Relaxed structures: R-3m NaTmS2(10-14) on I-42d CuGaSe2(110)

4 cells of NaTmS2(10-14) on 3 of CuGaSe2(110), with [1-210] along [1-10]; the film is strained by +4.2% and +1.5% in the plane and −1.0% along its normal. The learned potential PET-MAD placed the film on the substrate, for up to three pairs of terminations. DFT then relaxed up to 6 Å on each side of the interface, with the rest of the substrate held and the rest of the film rigid, and the same atoms of each slab alone.

The interface (36 Cu, 36 Ga, 28 Na, 56 S, 72 Se and 28 Tm atoms), relaxed in r2SCAN+rVV10:
256
Lattice="4.6083 6.4309 0 -15.7654 6.4309 0 0 0 56" pbc="T T F"
Se -3.401 2.473 7.312
Se -12.375 8.904 7.312
Se -5.584 8.904 7.312
Se -7.937 5.7 7.654
Se -1.146 5.7 7.654
Se -10.12 12.131 7.654
Ga -12.689 6.819 8.232
Ga -5.898 6.819 8.232
Ga 0.893 6.818 8.232
Cu -8.285 3.41 8.258
Cu -1.493 3.41 8.258
Cu -10.468 9.84 8.258
Cu -4.291 3.028 9.454
Cu -13.265 9.459 9.454
Cu -6.474 9.459 9.454
Se 0.098 2.422 9.667
Se -11.276 5.522 9.662
Se -4.485 5.522 9.662
Se 2.306 5.522 9.662
Ga -9.042 6.434 9.652
Ga -2.25 6.434 9.652
Ga 4.541 6.434 9.652
Se -8.877 8.853 9.667
Se -2.086 8.853 9.667
Se -3.354 2.401 11.598
Ga -7.858 3.226 11.622
Ga -1.067 3.226 11.622
Se -7.863 5.647 11.642
Se -1.071 5.647 11.642
Cu -12.377 6.423 11.607
Cu -5.586 6.423 11.607
Cu 1.205 6.423 11.607
Se -12.328 8.832 11.598
Se -5.537 8.832 11.598
Ga -10.041 9.657 11.622
Se -10.045 12.078 11.642
Cu 0 0 13.601
Se 0.021 2.399 13.616
Ga -4.487 3.215 13.601
Ga 2.304 3.215 13.601
Se -11.239 5.639 13.585
Se -4.448 5.639 13.585
Se 2.343 5.639 13.585
Cu -8.974 6.431 13.601
Cu -2.183 6.431 13.601
Se -8.953 8.83 13.616
Se -2.161 8.83 13.616
Ga -6.67 9.646 13.601
Se -3.356 2.424 15.594
Cu -7.883 3.215 15.579
Cu -1.091 3.215 15.579
Se -7.861 5.615 15.563
Se -1.07 5.615 15.563
Ga -12.37 6.431 15.579
Ga -5.579 6.431 15.579
Ga 1.213 6.431 15.579
Se -12.331 8.855 15.594
Se -5.539 8.855 15.594
Cu -10.066 9.646 15.579
Se -10.044 12.045 15.563
Se 0.039 2.424 17.541
Se -8.935 8.855 17.541
Se -2.144 8.855 17.541
Ga 0 0 17.556
Cu -4.487 3.215 17.556
Cu 2.304 3.215 17.556
Se -11.257 5.615 17.572
Se -4.466 5.615 17.572
Se 2.326 5.615 17.572
Ga -8.974 6.431 17.556
Ga -2.183 6.431 17.556
Cu -6.67 9.646 17.556
Se -3.374 2.399 19.519
Ga -7.883 3.215 19.534
Ga -1.091 3.215 19.534
Se -7.843 5.639 19.55
Se -1.052 5.639 19.55
Cu -12.37 6.431 19.534
Cu -5.579 6.431 19.534
Cu 1.213 6.431 19.534
Se -12.348 8.83 19.519
Se -5.557 8.83 19.519
Ga -10.066 9.646 19.534
Se -10.026 12.07 19.55
Cu 0 0 21.512
Se 0.021 2.399 21.528
Ga -4.487 3.215 21.512
Ga 2.304 3.215 21.512
Se -11.239 5.639 21.497
Se -4.448 5.639 21.497
Se 2.343 5.639 21.497
Cu -8.974 6.431 21.512
Cu -2.183 6.431 21.512
Se -8.953 8.83 21.528
Se -2.161 8.83 21.528
Ga -6.67 9.646 21.512
Se -3.356 2.424 23.505
Cu -7.883 3.215 23.49
Cu -1.091 3.215 23.49
Se -7.861 5.615 23.475
Se -1.07 5.615 23.475
Ga -12.37 6.431 23.49
Ga -5.579 6.431 23.49
Ga 1.213 6.431 23.49
Se -12.331 8.855 23.505
Se -5.539 8.855 23.505
Cu -10.066 9.646 23.49
Se -10.044 12.045 23.475
Ga -0.027 0.028 25.427
Se 0.067 2.421 25.373
Cu 2.286 3.229 25.423
Se -11.197 5.538 25.409
Se 2.342 5.595 25.419
Se -8.864 8.834 25.387
Cu -4.501 3.231 25.483
Se -4.498 5.643 25.523
Ga -8.934 6.408 25.544
Ga -2.172 6.415 25.52
Se -2.178 8.875 25.49
Cu -6.573 9.555 25.629
Cu -12.521 6.524 27.061
Ga -10.185 9.75 27.167
Se -3.222 2.281 27.308
Ga -0.975 3.156 27.409
Se -0.92 5.563 27.446
Cu 1.333 6.33 27.443
Se -12.392 8.868 27.375
Se -10.097 12.124 27.42
Ga -7.918 3.248 27.509
Cu -5.676 6.442 27.491
Se -7.941 5.679 27.714
Se -5.6 8.847 27.745
Se -11.58 5.923 29.151
Se -1.893 8.625 29.205
Se -9.148 8.968 29.182
Se 0.178 2.28 29.34
Ga -4.261 3.167 29.253
Se -4.265 5.54 29.25
Ga 2.342 3.341 29.417
Se 2.432 5.663 29.411
Ga -7.021 10.044 29.456
Cu -1.93 6.149 29.578
Cu -9.389 6.633 29.693
Cu -11.045 12.717 29.681
S -3.434 2.458 31.38
S -1.078 5.637 31.667
S -12.639 9.07 31.655
Tm -12.241 6.373 31.826
S -10.301 12.278 31.825
Na -0.6 2.861 31.914
Tm -3.71 5.152 31.898
Na -6.813 7.237 31.909
Tm -1.457 8.283 31.93
Tm -9.973 9.594 31.863
S -7.236 10.053 31.864
Na -9.055 4.152 31.968
Na 1.694 6.052 31.979
S -9.601 6.917 32.025
S -6.331 4.519 32.103
S -4.058 7.795 32.088
S -12.566 6.611 34.529
S -10.282 9.799 34.526
Tm -10.614 12.499 34.53
S 0.122 2.361 34.636
S -3.586 4.998 34.592
Na -0.712 5.362 34.615
S 2.429 5.571 34.65
S -1.266 8.219 34.594
Tm -12.948 9.29 34.594
Na -2.998 2.156 34.685
Tm -6.268 4.501 34.69
Na -9.57 6.859 34.726
Tm -3.979 7.716 34.699
Na -7.24 10.062 34.693
S -8.952 3.98 34.782
S -6.642 7.203 34.774
S -6.25 4.528 37.325
S -3.946 7.744 37.325
S -12.98 9.351 37.325
S -10.676 12.567 37.325
Tm 0.02 2.408 37.4
Tm -9.015 4.015 37.4
Na -3.347 4.82 37.4
Tm 2.324 5.623 37.4
Na -12.382 6.428 37.4
Tm -6.711 7.231 37.4
Na -1.043 8.035 37.4
Na -10.078 9.643 37.4
S -2.752 1.896 37.475
S -0.448 5.111 37.475
S -9.483 6.719 37.475
S -7.179 9.934 37.475
S 0.015 2.472 40.079
S -9.02 4.08 40.079
S 2.319 5.688 40.079
S -6.716 7.296 40.079
Tm -2.751 1.96 40.153
Na -6.118 4.372 40.153
S -3.218 4.663 40.228
Tm -0.446 5.175 40.153
S -12.253 6.271 40.228
Tm -9.481 6.783 40.153
Na -3.814 7.587 40.153
S -0.914 7.878 40.228
Na -12.848 9.195 40.153
S -9.949 9.486 40.228
Tm -7.177 9.998 40.153
Na -10.544 12.41 40.153
S -2.755 2.024 42.832
S -0.451 5.24 42.832
S -9.486 6.847 42.832
S -7.182 10.063 42.832
Na 0.147 2.316 42.907
Na -8.888 3.923 42.907
Tm -3.217 4.727 42.906
Na 2.451 5.531 42.907
Tm -12.252 6.335 42.906
Na -6.584 7.139 42.907
Tm -0.913 7.942 42.906
Tm -9.947 9.55 42.906
S -5.988 4.215 42.981
S -3.684 7.43 42.981
S -12.719 9.038 42.981
S -10.415 12.253 42.981
Na -2.664 1.885 45.729
S 0.299 2.186 45.707
S -8.736 3.794 45.707
Tm -6.002 4.268 45.731
S -3.303 4.767 45.65
Na -0.36 5.101 45.729
S 2.603 5.402 45.707
S -12.338 6.375 45.65
Na -9.395 6.708 45.729
S -6.432 7.009 45.707
Tm -3.698 7.483 45.731
S -0.999 7.983 45.65
Tm -12.733 9.091 45.731
S -10.034 9.59 45.65
Na -7.09 9.924 45.729
Tm -10.429 12.306 45.731
Tm 0.135 2.306 48.338
Tm -8.899 3.913 48.338
Tm 2.44 5.521 48.338
Tm -6.595 7.129 48.338
S -6.167 4.386 48.454
Na -3.107 4.622 48.504
Na -12.142 6.23 48.504
S -3.863 7.601 48.454
Na -0.803 7.838 48.504
S -12.898 9.209 48.454
Na -9.838 9.445 48.504
S -10.594 12.425 48.454
S -2.478 1.744 48.599
S -0.173 4.96 48.599
S -9.208 6.568 48.599
S -6.904 9.783 48.599

The strained slab of R-3m NaTmS2(10-14) alone (28 Na, 56 S and 28 Tm atoms), relaxed in r2SCAN+rVV10:
112
Lattice="4.6083 6.4309 0 -15.7654 6.4309 0 0 0 30.24" pbc="T T F"
S -3.171 2.286 6.758
Na -0.21 2.598 6.831
Na -9.24 4.206 6.831
S -0.867 5.501 6.758
Na 2.094 5.812 6.831
S -9.901 7.109 6.758
Na -6.941 7.42 6.831
S -7.597 10.325 6.758
S -6.142 4.415 6.908
S -3.837 7.631 6.908
S -12.872 9.239 6.908
S -10.568 12.454 6.908
Tm -3.448 4.918 7.038
Tm -12.483 6.525 7.038
Tm -1.144 8.133 7.038
Tm -10.178 9.741 7.038
Na -2.913 2.094 9.583
Tm -6.306 4.534 9.594
S -3.607 5.032 9.607
Na -0.608 5.309 9.583
S -12.642 6.64 9.607
Na -9.645 6.918 9.583
Tm -4.002 7.749 9.593
S -1.303 8.248 9.607
Tm -13.036 9.357 9.593
S -10.337 9.856 9.607
Na -7.34 10.133 9.582
Tm -10.732 12.572 9.593
S 0.061 2.403 9.676
S -8.974 4.01 9.677
S 2.365 5.618 9.676
S -6.67 7.226 9.677
S -6.306 4.573 12.294
S -4.002 7.788 12.294
S -13.037 9.396 12.294
S -10.733 12.611 12.294
S -2.809 1.94 12.443
Tm -0.037 2.452 12.368
Tm -9.072 4.06 12.368
Na -3.404 4.864 12.368
S -0.505 5.156 12.443
Tm 2.267 5.668 12.368
Na -12.439 6.472 12.368
S -9.54 6.763 12.443
Tm -6.768 7.276 12.368
Na -1.1 8.08 12.368
Na -10.135 9.688 12.368
S -7.235 9.979 12.443
S -0.042 2.517 15.047
S -9.077 4.125 15.047
S 2.262 5.732 15.047
S -6.773 7.34 15.047
Tm -2.808 2.004 15.121
Na -6.175 4.416 15.121
Tm -0.503 5.22 15.121
Tm -9.538 6.827 15.121
Na -3.87 7.632 15.121
Na -12.905 9.239 15.121
Tm -7.234 10.043 15.121
Na -10.601 12.455 15.121
S -3.275 4.708 15.196
S -12.31 6.315 15.196
S -0.971 7.923 15.196
S -10.006 9.531 15.196
S -2.812 2.069 17.801
S -0.508 5.284 17.801
S -9.543 6.892 17.801
S -7.239 10.107 17.801
Na 0.09 2.36 17.875
Na -8.945 3.968 17.875
S -6.045 4.259 17.95
Tm -3.273 4.771 17.875
Na 2.394 5.576 17.875
Tm -12.308 6.379 17.875
Na -6.641 7.183 17.875
S -3.741 7.475 17.95
Tm -0.969 7.987 17.875
S -12.776 9.082 17.95
Tm -10.004 9.595 17.875
S -10.472 12.298 17.95
S -3.36 4.812 20.618
S -12.395 6.42 20.618
S -1.056 8.027 20.618
S -10.091 9.635 20.618
Na -2.721 1.93 20.697
S 0.242 2.231 20.676
S -8.793 3.839 20.676
Tm -6.059 4.312 20.7
Na -0.417 5.145 20.697
S 2.546 5.446 20.676
Na -9.451 6.753 20.697
S -6.488 7.054 20.676
Tm -3.755 7.528 20.7
Tm -12.79 9.135 20.7
Na -7.147 9.968 20.697
Tm -10.486 12.351 20.7
Tm 0.079 2.35 23.306
Tm -8.956 3.958 23.306
Tm 2.383 5.566 23.306
Tm -6.652 7.173 23.306
S -6.224 4.431 23.422
S -3.92 7.646 23.422
S -12.955 9.254 23.422
S -10.65 12.469 23.422
Na -3.164 4.667 23.473
Na -12.199 6.275 23.473
Na -0.86 7.882 23.473
Na -9.894 9.49 23.473
S -2.534 1.789 23.568
S -0.23 5.004 23.568
S -9.265 6.612 23.568
S -6.961 9.828 23.568
